Relaxed structures from a DFT study of the reaction Cl* + H* → HCl(g) (recombinative desorption) at neighbouring atoms of two dimers in one row (Si-Cl and Si-H) on otherwise H-covered Si(001)-2×1, with one P atom just under the site

They can include metastable forms and reference structures, such as a clean host or a free molecule. Learned potentials proposed many of the starting structures, and made any amorphous part.

A slab (ClH47PSi111, net moment 1 μB), relaxed in r2SCAN+rVV10 with the first 64 atoms held:
160
Lattice="15.3748 0 0 0 15.3748 0 0 0 25" pbc="T T F"
H 1.922 0.789 6
H 5.766 0.789 6
H 9.609 0.789 6
H 13.453 0.789 6
H 1.922 3.055 6
H 5.766 3.055 6
H 9.609 3.055 6
H 13.453 3.055 6
H 1.922 4.633 6
H 5.766 4.633 6
H 9.609 4.633 6
H 13.453 4.633 6
H 1.922 6.899 6
H 5.766 6.899 6
H 9.609 6.899 6
H 13.453 6.899 6
H 1.922 8.476 6
H 5.766 8.476 6
H 9.609 8.476 6
H 13.453 8.476 6
H 1.922 10.742 6
H 5.766 10.742 6
H 9.609 10.742 6
H 13.453 10.742 6
H 1.922 12.32 6
H 5.766 12.32 6
H 9.609 12.32 6
H 13.453 12.32 6
H 1.922 14.586 6
H 5.766 14.586 6
H 9.609 14.586 6
H 13.453 14.586 6
Si 1.922 1.922 6.968
Si 5.766 1.922 6.968
Si 9.609 1.922 6.968
Si 13.453 1.922 6.968
Si 1.922 5.766 6.968
Si 5.766 5.766 6.968
Si 9.609 5.766 6.968
Si 13.453 5.766 6.968
Si 1.922 9.609 6.968
Si 5.766 9.609 6.968
Si 9.609 9.609 6.968
Si 13.453 9.609 6.968
Si 1.922 13.453 6.968
Si 5.766 13.453 6.968
Si 9.609 13.453 6.968
Si 13.453 13.453 6.968
Si 0 1.922 8.327
Si 3.844 1.922 8.327
Si 7.687 1.922 8.327
Si 11.531 1.922 8.327
Si 0 5.766 8.327
Si 3.844 5.766 8.327
Si 7.687 5.766 8.327
Si 11.531 5.766 8.327
Si 0 9.609 8.327
Si 3.844 9.609 8.327
Si 7.687 9.609 8.327
Si 11.531 9.609 8.327
Si 0 13.453 8.327
Si 3.844 13.453 8.327
Si 7.687 13.453 8.327
Si 11.531 13.453 8.327
Si 3.872 -0.001 9.682
Si 7.654 -0.001 9.682
Si 11.562 -0.001 9.684
Si 15.336 0 9.685
Si 3.876 3.846 9.683
Si 7.66 3.842 9.674
Si 11.567 3.846 9.684
Si 15.347 3.845 9.685
Si 3.875 7.684 9.683
Si 7.658 7.689 9.673
Si 11.566 7.685 9.684
Si 15.345 7.687 9.685
Si 3.871 11.533 9.68
Si 7.655 11.533 9.682
Si 11.562 11.532 9.685
Si 15.337 11.531 9.686
Si 1.918 -0.001 10.955
Si 1.928 3.843 10.96
Si 9.604 3.817 10.953
Si 1.927 7.689 10.961
Si 9.602 7.71 10.952
Si 1.918 11.532 10.956
Si 9.607 11.546 10.957
Si 9.607 15.362 10.955
Si 13.448 -0.002 11.129
Si 5.778 3.826 11.112
Si 13.457 3.84 11.123
Si 5.779 7.704 11.112
Si 13.455 7.69 11.124
Si 5.76 11.545 11.112
Si 13.448 11.532 11.129
Si 5.763 15.365 11.115
Si 9.648 5.767 12.215
Si 1.919 1.919 12.27
Si 9.607 1.902 12.255
Si 1.958 5.766 12.274
Si 1.918 9.612 12.271
Si 9.61 9.623 12.253
Si 1.917 13.453 12.271
Si 9.604 13.454 12.273
Si 5.756 1.908 12.509
Si 13.446 1.924 12.53
Si 5.781 5.765 12.478
Si 13.471 5.764 12.511
Si 5.747 9.626 12.503
Si 13.447 9.608 12.53
Si 5.766 13.454 12.524
Si 13.443 13.453 12.531
P 7.843 5.764 13.633
Si 7.788 1.907 13.726
Si 7.778 9.639 13.714
Si 0.109 1.923 13.767
Si 3.734 1.915 13.759
Si 11.403 1.916 13.758
Si 0.133 5.766 13.764
Si 3.776 5.766 13.792
Si 11.43 5.763 13.751
Si 0.109 9.608 13.768
Si 3.732 9.617 13.761
Si 11.404 9.617 13.76
Si 0.104 13.453 13.765
Si 3.733 13.453 13.76
Si 7.794 13.456 13.765
Si 11.409 13.453 13.769
Si 8.4 7.684 14.804
Si 10.783 3.847 14.939
Si 8.391 3.86 14.851
Si 10.788 7.681 14.934
Si 0.717 -0.001 14.983
Si 8.4 0.009 14.971
Si 10.799 0.001 14.976
Si 0.734 3.843 14.983
Si 3.145 3.834 14.987
Si 0.735 7.688 14.982
Si 3.146 7.697 14.99
Si 0.717 11.532 14.984
Si 3.126 11.535 14.984
Si 8.397 11.528 14.972
Si 10.796 11.531 14.977
Si 3.125 15.372 14.982
H 7.745 4.078 16.175
H 0.185 0.002 16.378
H 3.664 0.001 16.374
H 7.847 0.023 16.358
H 11.34 0.013 16.368
H 3.677 3.826 16.381
H 0.205 3.852 16.379
H 11.25 3.875 16.356
H 0.204 7.679 16.378
H 3.675 7.706 16.385
H 11.219 7.654 16.363
H 0.185 11.529 16.379
H 3.665 11.531 16.376
H 7.84 11.503 16.357
H 11.336 11.519 16.37
Cl 7.471 7.425 16.649

A slab (H48PSi111, net moment 1 μB), relaxed in r2SCAN+rVV10 with the first 64 atoms held:
160
Lattice="15.3748 0 0 0 15.3748 0 0 0 25" pbc="T T F"
H 1.922 0.789 6
H 5.766 0.789 6
H 9.609 0.789 6
H 13.453 0.789 6
H 1.922 3.055 6
H 5.766 3.055 6
H 9.609 3.055 6
H 13.453 3.055 6
H 1.922 4.633 6
H 5.766 4.633 6
H 9.609 4.633 6
H 13.453 4.633 6
H 1.922 6.899 6
H 5.766 6.899 6
H 9.609 6.899 6
H 13.453 6.899 6
H 1.922 8.476 6
H 5.766 8.476 6
H 9.609 8.476 6
H 13.453 8.476 6
H 1.922 10.742 6
H 5.766 10.742 6
H 9.609 10.742 6
H 13.453 10.742 6
H 1.922 12.32 6
H 5.766 12.32 6
H 9.609 12.32 6
H 13.453 12.32 6
H 1.922 14.586 6
H 5.766 14.586 6
H 9.609 14.586 6
H 13.453 14.586 6
Si 1.922 1.922 6.968
Si 5.766 1.922 6.968
Si 9.609 1.922 6.968
Si 13.453 1.922 6.968
Si 1.922 5.766 6.968
Si 5.766 5.766 6.968
Si 9.609 5.766 6.968
Si 13.453 5.766 6.968
Si 1.922 9.609 6.968
Si 5.766 9.609 6.968
Si 9.609 9.609 6.968
Si 13.453 9.609 6.968
Si 1.922 13.453 6.968
Si 5.766 13.453 6.968
Si 9.609 13.453 6.968
Si 13.453 13.453 6.968
Si 0 1.922 8.327
Si 3.844 1.922 8.327
Si 7.687 1.922 8.327
Si 11.531 1.922 8.327
Si 0 5.766 8.327
Si 3.844 5.766 8.327
Si 7.687 5.766 8.327
Si 11.531 5.766 8.327
Si 0 9.609 8.327
Si 3.844 9.609 8.327
Si 7.687 9.609 8.327
Si 11.531 9.609 8.327
Si 0 13.453 8.327
Si 3.844 13.453 8.327
Si 7.687 13.453 8.327
Si 11.531 13.453 8.327
Si 11.562 -0.001 9.684
Si 15.336 0 9.685
Si 3.877 3.846 9.683
Si 7.659 3.842 9.673
Si 11.566 3.846 9.684
Si 15.346 3.845 9.685
Si 3.876 7.685 9.684
Si 7.658 7.689 9.673
Si 11.566 7.685 9.684
Si 15.346 7.687 9.684
Si 3.873 11.533 9.681
Si 7.655 11.533 9.682
Si 11.562 11.532 9.684
Si 15.337 11.531 9.685
Si 3.872 15.373 9.682
Si 7.655 15.373 9.682
Si 1.927 3.842 10.959
Si 9.603 3.819 10.953
Si 1.926 7.689 10.959
Si 9.603 7.712 10.952
Si 1.919 11.533 10.955
Si 9.607 11.544 10.956
Si 1.917 15.373 10.954
Si 9.607 15.362 10.955
Si 13.448 -0.001 11.128
Si 5.78 3.825 11.112
Si 13.456 3.841 11.123
Si 5.779 7.705 11.113
Si 13.455 7.691 11.122
Si 5.763 11.542 11.114
Si 13.449 11.532 11.129
Si 5.762 15.364 11.115
Si 9.646 5.766 12.212
Si 1.918 1.918 12.269
Si 9.606 1.905 12.254
Si 1.956 5.765 12.271
Si 1.918 9.612 12.27
Si 9.605 9.627 12.254
Si 1.917 13.453 12.271
Si 9.604 13.453 12.271
Si 5.756 1.907 12.509
Si 13.446 1.924 12.529
Si 5.783 5.765 12.477
Si 13.469 5.766 12.51
Si 5.755 9.624 12.509
Si 13.446 9.607 12.529
Si 5.767 13.452 12.524
Si 13.443 13.453 12.53
P 7.845 5.766 13.636
Si 7.786 1.906 13.728
Si 11.427 5.767 13.75
Si 7.786 9.625 13.728
Si 0.108 1.922 13.766
Si 3.733 1.914 13.757
Si 11.402 1.916 13.757
Si 0.131 5.766 13.762
Si 3.775 5.765 13.787
Si 0.108 9.609 13.766
Si 3.733 9.617 13.757
Si 11.402 9.615 13.757
Si 0.104 13.453 13.764
Si 3.733 13.452 13.759
Si 7.795 13.453 13.764
Si 11.41 13.453 13.768
Si 8.392 3.863 14.845
Si 8.392 7.668 14.846
Si 10.783 3.849 14.935
Si 10.783 7.683 14.937
Si 0.717 -0.001 14.982
Si 8.4 0.007 14.971
Si 10.8 0.001 14.975
Si 0.733 3.843 14.981
Si 3.143 3.834 14.983
Si 0.733 7.688 14.981
Si 3.143 7.696 14.983
Si 0.717 11.532 14.982
Si 3.125 11.534 14.981
Si 8.399 11.525 14.971
Si 10.799 11.53 14.975
Si 3.125 15.371 14.98
H 7.749 4.091 16.172
H 7.749 7.441 16.172
H 0.185 0.001 16.377
H 3.664 0.002 16.373
H 7.848 0.02 16.358
H 11.341 0.014 16.367
H 3.676 3.827 16.378
H 0.206 3.851 16.378
H 11.249 3.876 16.353
H 0.206 7.679 16.378
H 3.676 7.704 16.378
H 11.249 7.657 16.355
H 0.185 11.529 16.378
H 3.664 11.53 16.374
H 7.847 11.51 16.358
H 11.339 11.518 16.367

A slab (H46PSi111, net moment 1 μB), relaxed in r2SCAN+rVV10 with the first 64 atoms held:
158
Lattice="15.3748 0 0 0 15.3748 0 0 0 25" pbc="T T F"
H 1.922 0.789 6
H 5.766 0.789 6
H 9.609 0.789 6
H 13.453 0.789 6
H 1.922 3.055 6
H 5.766 3.055 6
H 9.609 3.055 6
H 13.453 3.055 6
H 1.922 4.633 6
H 5.766 4.633 6
H 9.609 4.633 6
H 13.453 4.633 6
H 1.922 6.899 6
H 5.766 6.899 6
H 9.609 6.899 6
H 13.453 6.899 6
H 1.922 8.476 6
H 5.766 8.476 6
H 9.609 8.476 6
H 13.453 8.476 6
H 1.922 10.742 6
H 5.766 10.742 6
H 9.609 10.742 6
H 13.453 10.742 6
H 1.922 12.32 6
H 5.766 12.32 6
H 9.609 12.32 6
H 13.453 12.32 6
H 1.922 14.586 6
H 5.766 14.586 6
H 9.609 14.586 6
H 13.453 14.586 6
Si 1.922 1.922 6.968
Si 5.766 1.922 6.968
Si 9.609 1.922 6.968
Si 13.453 1.922 6.968
Si 1.922 5.766 6.968
Si 5.766 5.766 6.968
Si 9.609 5.766 6.968
Si 13.453 5.766 6.968
Si 1.922 9.609 6.968
Si 5.766 9.609 6.968
Si 9.609 9.609 6.968
Si 13.453 9.609 6.968
Si 1.922 13.453 6.968
Si 5.766 13.453 6.968
Si 9.609 13.453 6.968
Si 13.453 13.453 6.968
Si 0 1.922 8.327
Si 3.844 1.922 8.327
Si 7.687 1.922 8.327
Si 11.531 1.922 8.327
Si 0 5.766 8.327
Si 3.844 5.766 8.327
Si 7.687 5.766 8.327
Si 11.531 5.766 8.327
Si 0 9.609 8.327
Si 3.844 9.609 8.327
Si 7.687 9.609 8.327
Si 11.531 9.609 8.327
Si 0 13.453 8.327
Si 3.844 13.453 8.327
Si 7.687 13.453 8.327
Si 11.531 13.453 8.327
Si 3.871 -0.001 9.682
Si 7.654 -0.001 9.683
Si 11.564 0 9.684
Si 15.336 0.001 9.685
Si 3.876 3.847 9.685
Si 7.656 3.841 9.674
Si 11.57 3.845 9.682
Si 15.343 3.846 9.686
Si 3.879 7.684 9.685
Si 7.657 7.69 9.677
Si 11.566 7.685 9.685
Si 15.344 7.686 9.686
Si 3.877 11.53 9.687
Si 7.655 11.532 9.686
Si 11.559 11.532 9.689
Si 15.335 11.531 9.688
Si 9.606 3.833 10.945
Si 1.925 3.846 10.963
Si 1.927 7.688 10.961
Si 9.605 7.715 10.954
Si 1.918 11.529 10.956
Si 9.604 11.53 10.966
Si 1.917 15.373 10.957
Si 9.608 15.368 10.956
Si 13.448 0.002 11.132
Si 5.777 3.833 11.12
Si 13.454 3.848 11.131
Si 5.776 7.707 11.123
Si 13.455 7.693 11.127
Si 5.768 11.525 11.128
Si 13.445 11.526 11.135
Si 5.76 15.364 11.117
Si 9.622 5.772 12.232
Si 1.915 1.92 12.273
Si 9.604 1.917 12.264
Si 1.953 5.767 12.28
Si 1.92 9.61 12.277
Si 9.59 9.622 12.296
Si 1.916 13.451 12.273
Si 9.602 13.451 12.281
Si 5.748 1.91 12.512
Si 13.443 1.928 12.535
Si 5.803 5.768 12.505
Si 13.45 5.773 12.528
Si 5.783 9.612 12.543
Si 13.432 9.602 12.544
Si 5.762 13.448 12.526
Si 13.442 13.454 12.533
Si 7.776 1.929 13.738
P 7.848 5.834 13.676
Si 0.106 1.924 13.772
Si 3.728 1.917 13.764
Si 11.402 1.93 13.773
Si 0.123 5.769 13.767
Si 3.777 5.77 13.793
Si 11.399 5.806 13.768
Si 7.795 9.487 13.798
Si 0.104 9.606 13.767
Si 3.739 9.611 13.761
Si 11.396 9.581 13.787
Si 3.73 13.449 13.764
Si 7.784 13.434 13.775
Si 11.412 13.448 13.776
Si 0.103 13.451 13.767
Si 8.362 3.92 14.866
Si 8.401 11.472 14.928
Si 8.391 0.008 14.987
Si 10.799 0.003 14.988
Si 0.729 3.847 14.986
Si 3.14 3.839 14.99
Si 10.77 3.877 14.95
Si 0.731 7.689 14.989
Si 3.141 7.697 14.995
Si 10.658 7.679 14.991
Si 0.716 11.528 14.985
Si 3.125 11.528 14.985
Si 10.796 11.518 14.984
Si 0.714 15.373 14.986
Si 3.123 15.37 14.985
Si 8.211 7.593 15.229
H 7.739 4.106 16.207
H 11.285 7.648 16.348
H 0.182 0 16.381
H 3.661 0.001 16.378
H 7.853 0.028 16.379
H 11.328 0.016 16.384
H 3.671 3.825 16.385
H 0.201 3.85 16.383
H 11.216 3.885 16.374
H 0.197 7.681 16.383
H 3.672 7.704 16.389
H 0.182 11.53 16.379
H 3.661 11.532 16.378
H 11.326 11.532 16.379
